Relaxed structures: Cmc21 Bi2SiO5(110) on Fd-3m Si(100)

2 cells of Bi2SiO5(110) on 6 of Si(100), with [001] along [001]; the film is strained by +2.3% and +1.2% in the plane and −0.7% along its normal. The learned potential PET-MAD placed the film on the substrate, for up to three pairs of terminations. DFT then relaxed up to 6 Å on each side of the interface, with the rest of the substrate held and the rest of the film rigid, and the same atoms of each slab alone.

The interface (32 Bi, 12 H, 80 O and 118 Si atoms), relaxed in r2SCAN+rVV10:
242
Lattice="3.8403 3.8403 0 -11.5209 11.5209 0 0 0 57.6" pbc="T T F"
H -1.918 5.5 6.592
H 1.923 5.5 6.592
H -5.758 9.34 6.592
H -1.918 9.34 6.592
H -9.598 13.18 6.592
H -5.758 13.18 6.592
H -1.926 3.691 7.742
H 1.915 3.691 7.742
H -5.766 7.531 7.742
H -1.926 7.531 7.742
H -9.606 11.371 7.742
H -5.766 11.371 7.742
Si -1.92 2.223 7.966
Si 1.92 2.223 7.966
Si -5.761 6.063 7.966
Si -1.92 6.063 7.966
Si -9.601 9.904 7.966
Si -5.761 9.904 7.966
Si -0.001 1.895 9.257
Si -3.842 5.736 9.257
Si -0.001 5.736 9.257
Si -7.682 9.576 9.257
Si -3.842 9.576 9.257
Si -7.682 13.416 9.257
Si 0 3.818 10.614
Si -3.84 7.658 10.614
Si 0 7.658 10.614
Si -7.68 11.498 10.614
Si -3.84 11.498 10.614
Si -7.68 15.339 10.614
Si -1.92 3.842 11.97
Si 1.92 3.842 11.97
Si -5.761 7.683 11.97
Si -1.92 7.683 11.97
Si -9.601 11.523 11.97
Si -5.761 11.523 11.97
Si -1.92 1.92 13.324
Si 1.92 1.92 13.324
Si -5.76 5.76 13.324
Si -1.92 5.76 13.324
Si -9.601 9.601 13.324
Si -5.76 9.601 13.324
Si 0 1.92 14.682
Si -3.84 5.76 14.682
Si 0 5.76 14.682
Si -7.681 9.601 14.682
Si -3.84 9.601 14.682
Si -7.681 13.441 14.682
Si 0 0 16.04
Si -3.84 3.84 16.04
Si 0 3.84 16.04
Si -7.681 7.681 16.04
Si -3.84 7.681 16.04
Si -7.681 11.521 16.04
Si -1.92 3.84 17.398
Si 1.92 3.84 17.398
Si -5.76 7.681 17.398
Si -1.92 7.681 17.398
Si -9.601 11.521 17.398
Si -5.76 11.521 17.398
Si -1.92 1.92 18.755
Si 1.92 1.92 18.755
Si -5.76 5.76 18.755
Si -1.92 5.76 18.755
Si -9.601 9.601 18.755
Si -5.76 9.601 18.755
Si 0 1.92 20.113
Si -3.84 5.76 20.113
Si 0 5.76 20.113
Si -7.681 9.601 20.113
Si -3.84 9.601 20.113
Si -7.681 13.441 20.113
Si 0 0 21.471
Si -3.84 3.84 21.471
Si 0 3.84 21.471
Si -7.681 7.681 21.471
Si -3.84 7.681 21.471
Si -7.681 11.521 21.471
Si -1.92 3.84 22.828
Si 1.92 3.84 22.828
Si -5.76 7.681 22.828
Si -1.92 7.681 22.828
Si -9.601 11.521 22.828
Si -5.76 11.521 22.828
Si -1.92 1.92 24.186
Si 1.92 1.92 24.186
Si -5.76 5.76 24.186
Si -1.92 5.76 24.186
Si -9.601 9.601 24.186
Si -5.76 9.601 24.186
Si 0.009 5.774 25.512
Si -3.828 9.605 25.48
Si -7.687 13.459 25.495
Si -0.011 1.907 25.621
Si -3.846 5.755 25.593
Si -7.685 9.635 25.575
Si -3.817 11.481 26.839
Si 0.008 3.92 26.921
Si -0.035 7.617 26.945
Si -3.858 7.75 26.879
Si -7.74 11.623 26.901
Si -7.675 15.267 26.961
Si -5.751 11.588 28.115
Si -5.764 7.717 28.248
Si 1.909 3.778 28.328
Si -1.919 3.887 28.288
Si -1.991 7.695 28.312
Si -9.617 11.505 28.397
Si -1.254 1.891 29.435
Si -8.753 9.557 29.43
Si -5.275 5.809 29.537
Si -2.819 5.803 29.548
Si -6.234 9.7 29.45
Si 1.248 1.891 29.712
O -5.296 10.046 30.771
Bi 0.545 6.46 31.026
O -2.395 5.87 31.18
O 1.784 1.848 31.312
O -7.829 11.462 31.349
Bi -5.528 11.99 31.668
O -7.107 8.201 31.96
O 0.427 4.649 32.132
Bi -6.3 6.303 32.154
Si -8.781 12.365 32.226
O -1.723 2.863 32.413
O -4.365 7.339 32.433
Si -3.106 6.365 32.574
Bi 2.499 4.637 32.868
O -9.827 11.474 33.156
O -7.859 13.345 33.228
O -3.676 4.993 33.282
O -1.887 7.062 33.412
Bi -6.792 9.643 33.862
Bi -0.919 4.218 33.973
Si -6.56 14.019 34.081
Si -0.718 7.855 34.324
O -5.358 12.991 34.345
O -4.692 9.634 34.518
O -0.665 2.086 34.642
O 1.26 4.014 34.551
O -6.529 7.713 34.666
O 0.32 6.745 34.797
O -1.43 8.792 35.405
O -7.203 14.715 35.381
Bi -4.447 7.485 35.517
Bi 1.41 1.651 35.613
Bi -4.302 11.017 36.079
Bi 1.522 5.41 36.232
O -6.74 10.396 36.23
O -0.854 4.537 36.369
O 1.867 3.281 37.052
O -3.893 9.041 37.052
O -0.025 1.325 37.196
O -2.769 6.454 37.227
O -5.786 7.085 37.196
O -8.529 12.214 37.227
Si -1.724 5.267 37.516
Si -7.484 11.027 37.516
Bi -1.879 8.759 37.802
Bi -7.639 14.52 37.802
O -2.523 4.036 38.3
O -8.283 9.796 38.3
O -0.539 5.889 38.523
O -6.299 11.649 38.523
Bi 0.311 2.707 39.023
Bi -5.449 8.467 39.023
Si 0.671 6.71 39.312
Si -5.089 12.471 39.312
O 2.494 2.658 39.625
O 1.878 5.69 39.623
O -3.266 8.418 39.625
O -3.883 11.45 39.623
O 0.615 0.709 39.776
O -5.146 6.469 39.776
O 0.008 7.507 40.545
O -5.752 13.267 40.545
Bi -3.061 6.098 40.681
Bi -8.822 11.858 40.681
Bi 2.823 4.035 41.252
Bi -2.938 9.796 41.252
O 0.412 3.306 41.376
O -5.349 9.066 41.376
O -2.563 7.711 42.159
O -8.324 13.472 42.159
O -1.439 5.124 42.334
O -4.456 5.755 42.303
O -7.2 10.884 42.334
O -10.216 11.516 42.303
Si -0.394 3.937 42.622
Si -6.155 9.697 42.622
Bi -0.549 7.429 42.908
Bi -6.309 13.19 42.908
O -1.193 2.706 43.406
O -6.953 8.467 43.406
O 0.791 4.559 43.629
O -4.97 10.32 43.629
Bi -4.119 7.138 44.129
Bi -9.88 12.898 44.129
Si 2.001 5.38 44.419
Si -3.759 11.141 44.419
O 3.208 4.36 44.73
O -1.937 7.089 44.731
O -2.553 10.121 44.73
O -7.697 12.849 44.731
O -3.816 5.139 44.883
O -9.576 10.9 44.883
Bi -1.775 4.757 45.731
O 1.338 6.177 45.652
Bi -7.535 10.518 45.731
O -4.423 11.937 45.652
Bi -1.599 8.418 46.387
Bi -7.359 14.179 46.387
O -3.848 7.59 46.524
O -9.609 13.351 46.524
O 0.21 3.897 46.869
O -5.55 9.657 46.869
O -1.238 6.344 47.259
O -6.999 12.105 47.259
Si 0.995 2.668 47.543
O -3.067 4.355 47.466
Si -4.765 8.429 47.543
O -8.827 10.116 47.466
Bi 0.698 5.836 47.945
Bi -5.062 11.597 47.945
O -0.089 1.622 48.191
O -5.849 7.383 48.191
O 2.022 3.397 48.647
O -3.739 9.157 48.647
Si 3.317 4.26 49.253
Bi -2.85 5.472 49.256
Si -2.443 10.021 49.253
Bi -8.61 11.232 49.256
O -5.082 5.156 49.418
O -10.843 10.916 49.418
O -0.658 4.657 49.457
O -6.418 10.418 49.457
O -2.927 3.657 50.434
O -8.688 9.418 50.434
O -1.051 1.263 50.532
O -6.811 7.024 50.532
Bi -0.992 3.343 51.032
Bi -6.753 9.103 51.032

The strained slab of Cmc21 Bi2SiO5(110) alone (32 Bi, 80 O and 16 Si atoms), relaxed in r2SCAN+rVV10:
128
Lattice="3.8403 3.8403 0 -11.5209 11.5209 0 0 0 33.6" pbc="T T F"
Bi 0.15 6.152 6.756
Bi -5.611 11.912 6.757
O -1.936 6.094 7.234
O -7.697 11.855 7.235
O 0.468 4.229 7.38
O -5.292 9.989 7.38
O -2.372 2.657 8.321
O -8.133 8.417 8.322
O 1.974 2.074 8.38
O -3.786 7.834 8.38
Bi 2.296 4.301 8.538
Si -2.763 6.626 8.521
Bi -3.465 10.061 8.539
Si -8.524 12.387 8.521
O -3.625 5.333 9.135
O -9.385 11.094 9.135
O -1.542 7.054 9.565
O -7.303 12.814 9.565
Bi -1.198 4.007 9.816
Bi -6.959 9.768 9.816
Si -0.519 8.145 10.232
Si -6.28 13.905 10.232
O 1.172 4.076 10.313
O -4.589 9.836 10.314
O -0.693 2.069 10.501
O -6.453 7.83 10.501
O -3.128 3.53 10.92
O -8.889 9.29 10.919
O -1.385 9.053 11.238
O -7.146 14.813 11.238
Bi 1.374 1.718 11.372
Bi -4.386 7.478 11.372
Bi 1.553 5.367 12.049
Bi -4.208 11.128 12.049
O -0.82 4.684 12.111
O -6.581 10.444 12.111
O 1.924 3.321 12.883
O -3.837 9.081 12.883
O 0.031 1.365 13.027
O -5.729 7.125 13.027
O -2.712 6.494 13.058
O -8.473 12.254 13.058
Si -1.667 5.307 13.347
Si -7.428 11.067 13.347
Bi -1.822 8.8 13.633
Bi -7.583 14.56 13.633
O -2.466 4.076 14.131
O -8.226 9.837 14.131
O -0.482 5.929 14.354
O -6.243 11.69 14.354
Bi 0.368 2.747 14.854
Bi -5.392 8.508 14.854
Si 0.728 6.75 15.144
Si -5.032 12.511 15.144
O 2.551 2.698 15.456
O 1.934 5.73 15.454
O -3.21 8.459 15.456
O -3.826 11.491 15.454
O 0.671 0.749 15.607
O -5.089 6.509 15.607
O 0.065 7.547 16.376
O -5.696 13.307 16.376
Bi -3.005 6.138 16.512
Bi -8.765 11.899 16.512
Bi 2.88 4.075 17.084
Bi -2.881 9.836 17.084
O 0.469 3.346 17.207
O -5.292 9.107 17.207
O -2.507 7.752 17.99
O -8.267 13.512 17.99
O -4.4 5.796 18.134
O -10.16 11.556 18.134
O -1.383 5.164 18.165
O -7.143 10.925 18.165
Si -0.338 3.977 18.454
Si -6.098 9.738 18.454
Bi -0.492 7.47 18.74
Bi -6.253 13.23 18.74
O -1.136 2.747 19.237
O -6.897 8.507 19.237
O 0.848 4.599 19.46
O -4.913 10.36 19.46
Bi -4.063 7.178 19.96
Bi -9.823 12.938 19.96
Si 2.058 5.421 20.25
Si -3.703 11.181 20.25
O 3.264 4.401 20.561
O -1.88 7.129 20.563
O -2.496 10.161 20.561
O -7.641 12.889 20.563
O -3.759 5.18 20.714
O -9.52 10.94 20.714
O 1.395 6.217 21.483
O -4.366 11.978 21.483
Bi -1.718 4.797 21.562
Bi -7.478 10.558 21.562
Bi -1.542 8.459 22.218
Bi -7.303 14.219 22.218
O -3.792 7.63 22.355
O -9.552 13.391 22.355
O 0.267 3.937 22.7
O -5.494 9.697 22.7
O -1.182 6.385 23.09
O -6.942 12.145 23.09
O -3.01 4.396 23.297
O -8.771 10.156 23.297
Si 1.052 2.709 23.374
Si -4.709 8.469 23.374
Bi 0.755 5.877 23.776
Bi -5.005 11.637 23.776
O -0.032 1.662 24.022
O -5.792 7.423 24.022
O 2.079 3.437 24.478
O -3.682 9.197 24.478
Si 3.374 4.301 25.084
Bi -2.793 5.512 25.087
Si -2.387 10.061 25.084
Bi -8.554 11.272 25.087
O -5.026 5.196 25.249
O -10.786 10.957 25.249
O -0.601 4.698 25.288
O -6.362 10.458 25.288
O -2.87 3.698 26.265
O -8.631 9.458 26.265
O -0.994 1.303 26.363
O -6.755 7.064 26.363
Bi -0.936 3.383 26.864
Bi -6.696 9.143 26.864
